Relaxed surfaces of Sr3La4O9 (Cc)

Miller indices refer to the conventional cell with roughly a = 11.9 Å, b = 7.3 Å, c = 13.5 Å, beta = 115.4°. A slab's termination, or an adsorbate's site, needn't be the most stable one. Unless it was free, the lattice is the bulk crystal's, which may come from another functional.

A (22-1) slab (24 La, 54 O and 18 Sr atoms), relaxed in r2SCAN with the first 32 atoms held:
96
Lattice="6.9276 0 0 -0.2845 24.2958 0 0 0 24.561" pbc="T T F"
O 1.455 6.463 10.92
O 4.834 15.22 10.977
O 5.365 8.319 11.093
O 1.865 13.454 11.118
O 2.012 20.133 11.308
O 5.782 1.912 11.458
O 5.645 19.532 11.744
O 2.396 2.25 11.777
Sr 4.113 0.06 11.886
La 0.308 21.623 11.919
La 0.943 4.204 12.058
La 0.97 11.394 12.123
La 4.36 17.468 12.119
Sr 3.681 6.802 12.246
O 2.217 9.156 12.231
La 4.453 10.279 12.248
O 5.685 12.547 12.272
Sr 0.155 14.933 12.293
La 0.22 7.806 12.574
La 3.645 13.88 12.627
Sr 0.897 18.287 12.631
La 4.465 3.406 12.695
O 2.47 16.08 12.726
Sr 3.821 21.01 12.735
Sr 0.623 0.732 12.786
O 5.982 5.604 12.821
O 2.117 22.882 13.091
O 5.674 23.063 13.166
O 2.644 4.844 13.522
O 6.521 10.012 13.558
O 2.919 11.683 13.583
O 5.993 16.812 13.641
O 0.101 1.029 8.243
O 6.434 18.25 8.215
O 3.291 20.639 8.245
O 3.262 3.358 8.251
O 0.197 7.882 8.498
O 3.725 14.081 8.549
O 3.921 7.468 8.741
La 5.447 9.194 8.84
Sr 2.021 12.437 8.822
O 0.437 14.366 8.757
La 2.606 5.327 8.949
La 5.863 16.241 8.887
Sr 5.374 2.576 9.134
Sr 1.599 19.079 9.105
La 5.913 23.44 9.064
O 3.905 0.276 9.25
O 0.159 21.3 9.201
La 1.935 1.78 9.346
La 5.127 19.834 9.32
La 2.488 22.403 9.311
O 0.605 4.01 9.63
Sr 6.07 6.059 9.706
Sr 2.039 8.747 9.681
Sr 5.505 12.954 9.692
La 2.429 15.549 9.728
O 3.767 17.603 9.707
O 0.353 10.834 9.905
O 3.874 10.845 9.993
O 4.119 4.855 10.645
O 0.525 16.781 10.568
O 4.456 22.145 10.551
O 0.761 23.75 10.55
O 3.184 18.564 13.993
O 6.807 3.138 14.058
O 0.325 20.323 14.25
O 3.994 1.44 14.287
O 4.156 7.83 14.739
O 0.83 7.531 14.956
La 2.433 9.53 14.959
Sr 5.978 12.223 14.975
O 0.792 14.227 14.982
O 4.276 14.298 14.993
La 2.643 16.427 15.125
La 6.313 5.286 15.224
Sr 5.381 19.03 15.157
O 0.849 0.545 15.325
Sr 2.117 2.782 15.253
O 4.05 21.158 15.3
La 2.692 23.495 15.32
La 6.165 22.589 15.41
Sr 2.814 5.937 15.678
La 5.658 1.833 15.808
Sr 5.965 9.104 15.836
La 6.123 15.835 15.763
La 1.978 19.953 15.751
O 4.471 4.03 15.853
O 4.205 10.766 15.948
Sr 2.55 12.664 15.913
O 0.811 17.624 15.917
O 0.886 10.882 16.031
O 1.024 4.553 16.425
O 4.374 17.147 16.364
O 1.257 21.963 16.425
O 4.664 24.072 16.432

A (22-1) slab (24 La, 54 O and 18 Sr atoms), relaxed in r2SCAN with the first 51 atoms held:
96
Lattice="6.9276 0 0 -0.2845 24.2958 0 0 0 24.561" pbc="T T F"
O 1.024 4.553 6.886
O 4.374 17.147 6.947
O 1.257 21.963 6.886
O 4.664 24.072 6.879
O 0.886 10.882 7.28
O 4.205 10.766 7.363
Sr 2.55 12.664 7.398
O 0.811 17.624 7.394
La 5.658 1.833 7.503
O 4.471 4.03 7.458
Sr 5.965 9.104 7.475
La 6.123 15.835 7.548
Sr 2.814 5.937 7.633
La 1.978 19.953 7.56
La 6.165 22.589 7.901
O 0.849 0.545 7.986
O 4.05 21.158 8.011
La 2.692 23.495 7.991
Sr 2.117 2.782 8.058
La 6.313 5.286 8.087
La 2.643 16.427 8.186
Sr 5.381 19.03 8.155
Sr 5.978 12.223 8.336
O 0.792 14.227 8.329
O 4.276 14.298 8.318
O 0.83 7.531 8.355
La 2.433 9.53 8.352
O 4.156 7.83 8.572
O 3.994 1.44 9.024
O 0.325 20.323 9.061
O 6.807 3.138 9.253
O 3.184 18.564 9.318
O 2.919 11.683 9.728
O 5.993 16.812 9.67
O 2.644 4.844 9.789
O 6.521 10.012 9.753
O 5.674 23.063 10.145
O 2.117 22.882 10.22
Sr 0.623 0.732 10.525
O 5.982 5.604 10.49
La 4.465 3.406 10.616
O 2.47 16.08 10.585
Sr 3.821 21.01 10.576
La 0.22 7.806 10.737
La 3.645 13.88 10.684
Sr 0.897 18.287 10.68
O 5.685 12.547 11.039
Sr 0.155 14.933 11.018
Sr 3.681 6.802 11.065
O 2.217 9.156 11.08
La 4.453 10.279 11.063
La 0.967 4.161 11.299
La 0.975 11.339 11.255
La 4.377 17.489 11.27
Sr 4.137 0.089 11.369
La 0.219 21.605 11.38
O 2.373 2.243 11.568
O 5.623 19.471 11.569
O 5.762 1.966 11.839
O 1.994 20.175 12.021
O 5.378 8.384 12.144
O 1.863 13.391 12.104
O 4.865 15.191 12.224
O 1.452 6.516 12.301
O 4.091 4.837 12.676
O 4.52 22.115 12.72
O 0.518 16.814 12.771
O 0.691 23.731 12.765
O 3.87 10.839 13.373
Sr 6.059 6.061 13.547
O 0.351 10.827 13.496
La 2.412 15.535 13.526
Sr 2.058 8.733 13.626
Sr 5.528 12.932 13.588
O 3.76 17.571 13.645
O 0.595 4.028 13.696
La 2.474 22.348 13.871
O 3.879 0.233 14.018
La 1.931 1.745 13.992
La 5.133 19.818 14.035
O 0.142 21.271 14.139
Sr 5.362 2.588 14.172
Sr 1.582 19.058 14.226
La 5.884 23.416 14.279
La 2.599 5.321 14.362
La 5.854 16.212 14.425
O 3.944 7.441 14.516
La 5.47 9.192 14.459
Sr 2.061 12.429 14.484
O 0.464 14.361 14.506
O 3.756 14.112 14.71
O 0.207 7.846 14.778
O 3.287 20.644 15.046
O 0.068 1.031 15.065
O 3.244 3.345 15.069
O 6.416 18.216 15.133

A (22-1) slab with OH added as an adsorbate (1 H, 24 La, 55 O and 18 Sr atoms, net moment 0.9 μB), relaxed in r2SCAN with the first 50 atoms held:
98
Lattice="6.9276 0 0 -0.2845 24.2958 0 0 0 24.561" pbc="T T F"
O 0.101 1.029 6.993
O 3.262 3.358 7.001
O 6.434 18.25 6.965
O 3.291 20.639 6.995
O 0.197 7.882 7.248
O 3.725 14.081 7.299
O 3.921 7.468 7.491
O 0.437 14.366 7.507
La 5.447 9.194 7.59
Sr 2.021 12.437 7.572
La 5.863 16.241 7.637
La 2.606 5.327 7.699
La 5.913 23.44 7.814
Sr 5.374 2.576 7.884
Sr 1.599 19.079 7.855
O 3.905 0.276 8
O 0.159 21.3 7.951
La 1.935 1.78 8.096
La 5.127 19.834 8.07
La 2.488 22.403 8.061
O 0.605 4.01 8.38
Sr 2.039 8.747 8.431
Sr 5.505 12.954 8.442
Sr 6.07 6.059 8.456
La 2.429 15.549 8.478
O 3.767 17.603 8.457
O 0.353 10.834 8.655
O 3.874 10.845 8.743
O 0.525 16.781 9.318
O 4.456 22.145 9.301
O 0.761 23.75 9.3
O 4.119 4.855 9.395
O 1.455 6.463 9.67
O 4.834 15.22 9.727
O 5.365 8.319 9.843
O 1.865 13.454 9.868
O 2.012 20.133 10.058
O 5.782 1.912 10.208
O 2.396 2.25 10.527
O 5.645 19.532 10.494
Sr 4.113 0.06 10.636
La 0.308 21.623 10.669
La 0.943 4.204 10.808
La 0.97 11.394 10.873
La 4.36 17.468 10.869
Sr 3.681 6.802 10.996
O 2.217 9.156 10.981
La 4.453 10.279 10.998
O 5.685 12.547 11.022
Sr 0.155 14.933 11.043
Sr 0.906 18.313 11.336
La 4.491 3.418 11.449
La 0.206 7.769 11.404
La 3.67 13.886 11.428
Sr 0.623 0.717 11.487
O 2.485 16.003 11.513
Sr 3.818 21.021 11.471
O 6.025 5.646 11.625
O 2.158 22.884 11.855
O 5.71 23.004 11.946
O 6.481 9.997 12.233
O 2.63 4.848 12.263
O 2.845 11.772 12.262
O 5.963 16.758 12.392
O 3.171 18.572 12.69
O 6.879 3.055 12.751
O 4.03 1.351 12.956
O 0.347 20.325 12.961
O 4.099 8.006 13.162
O 0.863 7.526 13.727
La 2.372 9.527 13.655
Sr 5.958 12.152 13.732
O 0.806 14.285 13.815
O 4.266 14.296 13.803
Sr 2.179 2.788 13.933
La 2.596 16.397 13.887
Sr 5.399 19 13.876
O 0.882 0.493 14.045
O 4.069 21.139 14.039
La 6.421 5.342 14.11
La 2.705 23.483 14.076
La 6.182 22.548 14.183
O 4.522 3.907 14.391
La 5.702 1.811 14.473
Sr 3.003 6 14.481
La 6.078 15.81 14.544
La 1.996 19.914 14.482
O 4.155 10.77 14.649
O 0.776 17.653 14.643
Sr 5.838 8.978 14.655
Sr 2.532 12.65 14.677
O 0.841 10.889 14.76
O 4.329 17.174 15.097
O 1.174 4.539 15.179
O 1.268 21.923 15.177
O 4.68 24.062 15.172
O 5.089 6.836 15.734
H 5.244 6.555 16.641

A (22-1) slab with OH added as an adsorbate (1 H, 24 La, 55 O and 18 Sr atoms, net moment 0.9 μB), relaxed in r2SCAN with the first 50 atoms held:
98
Lattice="6.9276 0 0 -0.2845 24.2958 0 0 0 24.561" pbc="T T F"
O 0.101 1.029 6.993
O 3.262 3.358 7.001
O 6.434 18.25 6.965
O 3.291 20.639 6.995
O 0.197 7.882 7.248
O 3.725 14.081 7.299
O 3.921 7.468 7.491
O 0.437 14.366 7.507
La 5.447 9.194 7.59
Sr 2.021 12.437 7.572
La 5.863 16.241 7.637
La 2.606 5.327 7.699
La 5.913 23.44 7.814
Sr 5.374 2.576 7.884
Sr 1.599 19.079 7.855
O 3.905 0.276 8
O 0.159 21.3 7.951
La 1.935 1.78 8.096
La 5.127 19.834 8.07
La 2.488 22.403 8.061
O 0.605 4.01 8.38
Sr 2.039 8.747 8.431
Sr 5.505 12.954 8.442
Sr 6.07 6.059 8.456
La 2.429 15.549 8.478
O 3.767 17.603 8.457
O 0.353 10.834 8.655
O 3.874 10.845 8.743
O 0.525 16.781 9.318
O 4.456 22.145 9.301
O 0.761 23.75 9.3
O 4.119 4.855 9.395
O 1.455 6.463 9.67
O 4.834 15.22 9.727
O 5.365 8.319 9.843
O 1.865 13.454 9.868
O 2.012 20.133 10.058
O 5.782 1.912 10.208
O 2.396 2.25 10.527
O 5.645 19.532 10.494
Sr 4.113 0.06 10.636
La 0.308 21.623 10.669
La 0.943 4.204 10.808
La 0.97 11.394 10.873
La 4.36 17.468 10.869
Sr 3.681 6.802 10.996
O 2.217 9.156 10.981
La 4.453 10.279 10.998
O 5.685 12.547 11.022
Sr 0.155 14.933 11.043
La 4.464 3.39 11.398
La 0.232 7.779 11.404
Sr 0.941 18.274 11.408
Sr 0.616 0.718 11.487
La 3.646 13.905 11.454
Sr 3.826 21.018 11.477
O 6.003 5.666 11.559
O 2.52 16.041 11.565
O 2.167 22.924 11.862
O 5.706 23.043 11.933
O 6.427 9.949 12.239
O 2.896 11.719 12.24
O 2.602 4.861 12.274
O 5.987 16.796 12.367
O 3.261 18.657 12.708
O 6.77 3.141 12.756
O 0.369 20.417 12.917
O 4.011 1.436 12.998
O 0.596 14.051 13.352
O 4.121 7.788 13.538
La 2.425 9.621 13.732
Sr 5.845 12.243 13.662
O 0.759 7.49 13.772
O 4.242 14.309 13.782
Sr 5.48 18.998 13.861
O 0.858 0.562 14.044
Sr 2.122 2.806 13.964
La 6.25 5.311 13.974
La 2.793 16.398 14.031
O 4.099 21.215 14.037
La 2.707 23.52 14.079
La 6.18 22.587 14.177
Sr 2.739 5.969 14.448
La 2.021 19.951 14.431
La 5.674 1.864 14.537
La 6.336 15.769 14.513
O 0.867 17.786 14.469
O 4.421 4.013 14.586
Sr 5.926 9.129 14.588
O 4.116 10.753 14.695
O 0.801 10.892 14.723
Sr 2.327 12.849 14.725
O 4.564 17.153 15.114
O 0.944 4.507 15.155
O 1.262 21.97 15.171
O 4.679 24.107 15.176
O 1.542 14.993 15.843
H 1.748 15.36 16.707

A (22-1) slab with OH added as an adsorbate (1 H, 24 La, 55 O and 18 Sr atoms, net moment 1 μB), relaxed in r2SCAN with the first 51 atoms held:
98
Lattice="6.9276 0 0 -0.2845 24.2958 0 0 0 24.561" pbc="T T F"
O 1.024 4.553 6.886
O 4.374 17.147 6.947
O 1.257 21.963 6.886
O 4.664 24.072 6.879
O 0.886 10.882 7.28
O 4.205 10.766 7.363
Sr 2.55 12.664 7.398
O 0.811 17.624 7.394
La 5.658 1.833 7.503
O 4.471 4.03 7.458
Sr 5.965 9.104 7.475
La 6.123 15.835 7.548
Sr 2.814 5.937 7.633
La 1.978 19.953 7.56
La 6.165 22.589 7.901
O 0.849 0.545 7.986
O 4.05 21.158 8.011
La 2.692 23.495 7.991
Sr 2.117 2.782 8.058
La 6.313 5.286 8.087
La 2.643 16.427 8.186
Sr 5.381 19.03 8.155
Sr 5.978 12.223 8.336
O 0.792 14.227 8.329
O 4.276 14.298 8.318
O 0.83 7.531 8.355
La 2.433 9.53 8.352
O 4.156 7.83 8.572
O 3.994 1.44 9.024
O 0.325 20.323 9.061
O 6.807 3.138 9.253
O 3.184 18.564 9.318
O 2.919 11.683 9.728
O 5.993 16.812 9.67
O 2.644 4.844 9.789
O 6.521 10.012 9.753
O 5.674 23.063 10.145
O 2.117 22.882 10.22
Sr 0.623 0.732 10.525
O 5.982 5.604 10.49
La 4.465 3.406 10.616
O 2.47 16.08 10.585
Sr 3.821 21.01 10.576
La 0.22 7.806 10.737
La 3.645 13.88 10.684
Sr 0.897 18.287 10.68
O 5.685 12.547 11.039
Sr 0.155 14.933 11.018
Sr 3.681 6.802 11.065
O 2.217 9.156 11.08
La 4.453 10.279 11.063
La 0.952 4.173 11.297
La 0.995 11.331 11.285
La 4.361 17.457 11.287
Sr 4.129 0.089 11.366
La 0.203 21.597 11.371
O 2.369 2.216 11.58
O 5.624 19.474 11.587
O 5.761 1.941 11.83
O 1.992 20.205 12.046
O 5.381 8.356 12.138
O 1.848 13.435 12.099
O 4.898 15.214 12.22
O 1.426 6.452 12.321
O 4.109 4.745 12.676
O 4.516 22.118 12.726
O 0.554 16.836 12.807
O 0.672 23.709 12.775
O 3.963 10.988 13.184
O 0.378 10.87 13.506
Sr 6.031 6.1 13.551
Sr 5.643 12.878 13.566
La 2.368 15.438 13.567
O 3.746 17.563 13.647
O 0.586 3.972 13.687
Sr 1.929 8.8 13.834
La 2.44 22.303 13.866
O 3.859 0.212 14
La 1.894 1.726 13.968
La 5.114 19.772 14.046
Sr 5.344 2.6 14.14
Sr 1.578 18.985 14.217
O 0.118 21.266 14.16
La 2.585 5.307 14.323
La 5.86 23.385 14.286
O 3.884 7.308 14.401
La 5.813 16.148 14.448
La 5.253 9.218 14.506
Sr 2.253 12.237 14.623
O 0.487 14.407 14.559
O 3.857 14.166 14.726
O 0.031 7.879 14.845
O 3.264 20.613 15.043
O 0.03 1.007 15.057
O 3.221 3.296 15.059
O 6.391 18.195 15.132
O 3.117 10.159 15.732
H 2.892 9.806 16.598

A (22-1) slab with OH added as an adsorbate (1 H, 24 La, 55 O and 18 Sr atoms, net moment 0.9 μB), relaxed in r2SCAN with the first 50 atoms held:
98
Lattice="6.9276 0 0 -0.2845 24.2958 0 0 0 24.561" pbc="T T F"
O 0.101 1.029 6.993
O 3.262 3.358 7.001
O 6.434 18.25 6.965
O 3.291 20.639 6.995
O 0.197 7.882 7.248
O 3.725 14.081 7.299
O 3.921 7.468 7.491
O 0.437 14.366 7.507
La 5.447 9.194 7.59
Sr 2.021 12.437 7.572
La 5.863 16.241 7.637
La 2.606 5.327 7.699
La 5.913 23.44 7.814
Sr 5.374 2.576 7.884
Sr 1.599 19.079 7.855
O 3.905 0.276 8
O 0.159 21.3 7.951
La 1.935 1.78 8.096
La 5.127 19.834 8.07
La 2.488 22.403 8.061
O 0.605 4.01 8.38
Sr 2.039 8.747 8.431
Sr 5.505 12.954 8.442
Sr 6.07 6.059 8.456
La 2.429 15.549 8.478
O 3.767 17.603 8.457
O 0.353 10.834 8.655
O 3.874 10.845 8.743
O 0.525 16.781 9.318
O 4.456 22.145 9.301
O 0.761 23.75 9.3
O 4.119 4.855 9.395
O 1.455 6.463 9.67
O 4.834 15.22 9.727
O 5.365 8.319 9.843
O 1.865 13.454 9.868
O 2.012 20.133 10.058
O 5.782 1.912 10.208
O 2.396 2.25 10.527
O 5.645 19.532 10.494
Sr 4.113 0.06 10.636
La 0.308 21.623 10.669
La 0.943 4.204 10.808
La 0.97 11.394 10.873
La 4.36 17.468 10.869
Sr 3.681 6.802 10.996
O 2.217 9.156 10.981
La 4.453 10.279 10.998
O 5.685 12.547 11.022
Sr 0.155 14.933 11.043
Sr 0.907 18.314 11.336
La 4.471 3.41 11.412
La 0.206 7.813 11.435
La 3.67 13.882 11.421
Sr 0.616 0.715 11.491
O 2.484 16.013 11.508
Sr 3.815 21.027 11.47
O 6.027 5.641 11.591
O 2.158 22.901 11.86
O 5.707 23.019 11.941
O 6.485 10.03 12.246
O 2.619 4.841 12.282
O 2.846 11.794 12.257
O 5.973 16.776 12.389
O 3.174 18.582 12.688
O 6.83 3.123 12.783
O 4.034 1.415 12.987
O 4.259 8.075 13.008
O 0.349 20.34 12.954
Sr 6.039 12.205 13.696
O 0.808 7.493 13.772
O 0.819 14.301 13.809
O 4.289 14.331 13.783
La 2.511 9.438 13.871
La 2.606 16.412 13.88
Sr 5.399 19.02 13.868
O 0.864 0.529 14.047
Sr 2.165 2.795 13.954
La 6.376 5.272 14.003
O 4.066 21.157 14.036
La 2.698 23.494 14.084
La 6.175 22.57 14.182
La 5.689 1.829 14.527
Sr 2.869 5.98 14.537
La 6.087 15.836 14.542
La 1.994 19.93 14.478
O 4.506 3.999 14.56
Sr 5.861 9.058 14.649
O 4.255 10.889 14.617
Sr 2.583 12.674 14.628
O 0.785 17.674 14.638
O 0.916 10.857 14.785
O 4.337 17.193 15.093
O 1.083 4.516 15.176
O 1.265 21.943 15.174
O 4.675 24.074 15.179
O 3.745 7.987 15.73
H 3.551 8.191 16.649

A (22-1) slab with OH added as an adsorbate (1 H, 24 La, 55 O and 18 Sr atoms, net moment 1 μB), relaxed in r2SCAN with the first 51 atoms held:
98
Lattice="6.9276 0 0 -0.2845 24.2958 0 0 0 24.561" pbc="T T F"
O 1.024 4.553 6.886
O 4.374 17.147 6.947
O 1.257 21.963 6.886
O 4.664 24.072 6.879
O 0.886 10.882 7.28
O 4.205 10.766 7.363
Sr 2.55 12.664 7.398
O 0.811 17.624 7.394
La 5.658 1.833 7.503
O 4.471 4.03 7.458
Sr 5.965 9.104 7.475
La 6.123 15.835 7.548
Sr 2.814 5.937 7.633
La 1.978 19.953 7.56
La 6.165 22.589 7.901
O 0.849 0.545 7.986
O 4.05 21.158 8.011
La 2.692 23.495 7.991
Sr 2.117 2.782 8.058
La 6.313 5.286 8.087
La 2.643 16.427 8.186
Sr 5.381 19.03 8.155
Sr 5.978 12.223 8.336
O 0.792 14.227 8.329
O 4.276 14.298 8.318
O 0.83 7.531 8.355
La 2.433 9.53 8.352
O 4.156 7.83 8.572
O 3.994 1.44 9.024
O 0.325 20.323 9.061
O 6.807 3.138 9.253
O 3.184 18.564 9.318
O 2.919 11.683 9.728
O 5.993 16.812 9.67
O 2.644 4.844 9.789
O 6.521 10.012 9.753
O 5.674 23.063 10.145
O 2.117 22.882 10.22
Sr 0.623 0.732 10.525
O 5.982 5.604 10.49
La 4.465 3.406 10.616
O 2.47 16.08 10.585
Sr 3.821 21.01 10.576
La 0.22 7.806 10.737
La 3.645 13.88 10.684
Sr 0.897 18.287 10.68
O 5.685 12.547 11.039
Sr 0.155 14.933 11.018
Sr 3.681 6.802 11.065
O 2.217 9.156 11.08
La 4.453 10.279 11.063
La 0.973 11.367 11.224
La 0.961 4.194 11.31
La 4.359 17.479 11.278
Sr 4.122 0.095 11.368
La 0.226 21.605 11.369
O 2.378 2.236 11.583
O 5.616 19.49 11.581
O 5.755 1.954 11.843
O 1.989 20.191 12.025
O 5.368 8.336 12.107
O 1.867 13.435 12.113
O 1.499 6.466 12.285
O 4.824 15.216 12.266
O 4.105 4.773 12.719
O 4.491 22.15 12.731
O 0.514 16.867 12.779
O 0.691 23.746 12.754
O 0.447 10.661 13.311
O 3.93 10.774 13.342
La 2.36 15.488 13.532
Sr 6.033 6.147 13.574
Sr 2.202 8.794 13.594
O 3.735 17.602 13.636
O 0.597 4.027 13.698
Sr 5.338 12.857 13.746
La 2.447 22.372 13.893
O 3.867 0.265 14.024
La 1.928 1.798 13.978
La 5.108 19.834 14.03
O 0.119 21.311 14.135
Sr 5.372 2.651 14.152
Sr 1.576 19.044 14.21
La 5.874 23.445 14.25
La 2.571 5.44 14.37
La 5.803 16.233 14.413
O 4.002 7.358 14.525
La 5.671 9.343 14.509
O 0.364 14.436 14.462
O 0.333 7.842 14.745
Sr 1.681 12.399 14.692
O 3.557 14.099 14.804
O 0.08 1.059 15.046
O 3.257 20.658 15.044
O 3.249 3.392 15.072
O 6.392 18.251 15.115
O 6.346 11.509 15.718
H 6.032 11.85 16.56

A (22-1) slab (24 La, 54 O and 18 Sr atoms), relaxed in r2SCAN with the first 50 atoms held:
96
Lattice="6.9276 0 0 -0.2845 24.2958 0 0 0 24.561" pbc="T T F"
O 0.101 1.029 6.993
O 3.262 3.358 7.001
O 6.434 18.25 6.965
O 3.291 20.639 6.995
O 0.197 7.882 7.248
O 3.725 14.081 7.299
O 3.921 7.468 7.491
O 0.437 14.366 7.507
La 5.447 9.194 7.59
Sr 2.021 12.437 7.572
La 5.863 16.241 7.637
La 2.606 5.327 7.699
La 5.913 23.44 7.814
Sr 5.374 2.576 7.884
Sr 1.599 19.079 7.855
O 3.905 0.276 8
O 0.159 21.3 7.951
La 1.935 1.78 8.096
La 5.127 19.834 8.07
La 2.488 22.403 8.061
O 0.605 4.01 8.38
Sr 2.039 8.747 8.431
Sr 5.505 12.954 8.442
Sr 6.07 6.059 8.456
La 2.429 15.549 8.478
O 3.767 17.603 8.457
O 0.353 10.834 8.655
O 3.874 10.845 8.743
O 0.525 16.781 9.318
O 4.456 22.145 9.301
O 0.761 23.75 9.3
O 4.119 4.855 9.395
O 1.455 6.463 9.67
O 4.834 15.22 9.727
O 5.365 8.319 9.843
O 1.865 13.454 9.868
O 2.012 20.133 10.058
O 5.782 1.912 10.208
O 2.396 2.25 10.527
O 5.645 19.532 10.494
Sr 4.113 0.06 10.636
La 0.308 21.623 10.669
La 0.943 4.204 10.808
La 0.97 11.394 10.873
La 4.36 17.468 10.869
Sr 3.681 6.802 10.996
O 2.217 9.156 10.981
La 4.453 10.279 10.998
O 5.685 12.547 11.022
Sr 0.155 14.933 11.043
Sr 0.902 18.32 11.32
La 4.457 3.383 11.385
La 0.223 7.759 11.375
La 3.667 13.898 11.41
Sr 0.612 0.705 11.48
O 2.486 15.993 11.524
Sr 3.815 21.035 11.459
O 6.008 5.682 11.563
O 2.153 22.903 11.87
O 5.699 23.028 11.95
O 6.43 9.964 12.239
O 2.605 4.869 12.277
O 2.854 11.752 12.257
O 5.967 16.76 12.398
O 3.17 18.557 12.703
O 6.773 3.156 12.77
O 4.003 1.439 13
O 0.343 20.327 12.963
O 4.124 7.798 13.548
La 2.429 9.517 13.685
Sr 5.964 12.236 13.71
O 0.815 7.529 13.759
O 0.758 14.234 13.795
O 4.26 14.292 13.8
La 2.613 16.426 13.889
Sr 5.392 19.022 13.871
O 0.848 0.556 14.048
Sr 2.114 2.787 13.965
La 6.267 5.28 13.979
O 4.06 21.148 14.038
La 2.683 23.506 14.083
La 6.158 22.581 14.182
La 5.66 1.84 14.533
Sr 2.768 5.926 14.458
La 6.092 15.837 14.543
La 1.987 19.946 14.479
O 4.438 4.014 14.608
Sr 5.947 9.106 14.573
O 4.177 10.772 14.64
Sr 2.52 12.664 14.644
O 0.858 10.867 14.726
O 0.783 17.648 14.659
O 4.344 17.181 15.105
O 0.969 4.513 15.167
O 1.257 21.954 15.172
O 4.662 24.084 15.18

A (22-1) slab (24 La, 54 O and 18 Sr atoms), relaxed in HSE06+D4 with the first 50 atoms held:
96
Lattice="6.9276 0 0 -0.2845 24.2958 0 0 0 24.561" pbc="T T F"
O 0.101 1.029 6.993
O 3.262 3.358 7.001
O 6.434 18.25 6.965
O 3.291 20.639 6.995
O 0.197 7.882 7.248
O 3.725 14.081 7.299
O 3.921 7.468 7.491
O 0.437 14.366 7.507
La 5.447 9.194 7.59
Sr 2.021 12.437 7.572
La 5.863 16.241 7.637
La 2.606 5.327 7.699
La 5.913 23.44 7.814
Sr 5.374 2.576 7.884
Sr 1.599 19.079 7.855
O 3.905 0.276 8
O 0.159 21.3 7.951
La 1.935 1.78 8.096
La 5.127 19.834 8.07
La 2.488 22.403 8.061
O 0.605 4.01 8.38
Sr 2.039 8.747 8.431
Sr 5.505 12.954 8.442
Sr 6.07 6.059 8.456
La 2.429 15.549 8.478
O 3.767 17.603 8.457
O 0.353 10.834 8.655
O 3.874 10.845 8.743
O 0.525 16.781 9.318
O 4.456 22.145 9.301
O 0.761 23.75 9.3
O 4.119 4.855 9.395
O 1.455 6.463 9.67
O 4.834 15.22 9.727
O 5.365 8.319 9.843
O 1.865 13.454 9.868
O 2.012 20.133 10.058
O 5.782 1.912 10.208
O 2.396 2.25 10.527
O 5.645 19.532 10.494
Sr 4.113 0.06 10.636
La 0.308 21.623 10.669
La 0.943 4.204 10.808
La 0.97 11.394 10.873
La 4.36 17.468 10.869
Sr 3.681 6.802 10.996
O 2.217 9.156 10.981
La 4.453 10.279 10.998
O 5.685 12.547 11.022
Sr 0.155 14.933 11.043
La 0.222 7.759 11.337
Sr 0.895 18.319 11.284
Sr 0.609 0.703 11.443
La 4.448 3.385 11.351
La 3.67 13.896 11.377
Sr 3.814 21.036 11.423
O 6.024 5.682 11.547
O 2.508 15.988 11.509
O 2.163 22.894 11.844
O 5.717 23.031 11.927
O 2.613 4.861 12.241
O 6.431 9.955 12.187
O 2.85 11.753 12.208
O 5.977 16.766 12.357
O 6.778 3.164 12.738
O 3.168 18.55 12.67
O 0.328 20.33 12.916
O 3.992 1.444 12.955
O 4.115 7.803 13.497
La 2.42 9.504 13.635
O 0.815 7.534 13.702
Sr 5.962 12.253 13.686
O 4.267 14.296 13.747
O 0.757 14.238 13.76
Sr 5.378 19.038 13.823
Sr 2.104 2.777 13.918
La 6.29 5.267 13.935
La 2.624 16.431 13.85
O 0.838 0.561 14.003
O 4.052 21.139 13.992
La 2.65 23.506 14.04
La 6.129 22.578 14.14
Sr 2.789 5.914 14.401
La 1.97 19.954 14.402
La 5.644 1.825 14.457
Sr 5.938 9.111 14.49
La 6.103 15.857 14.476
O 4.468 4.014 14.552
O 4.178 10.763 14.557
Sr 2.518 12.657 14.565
O 0.804 17.65 14.603
O 0.864 10.873 14.653
O 4.361 17.182 15.04
O 1.004 4.52 15.103
O 1.237 21.958 15.098
O 4.639 24.08 15.107
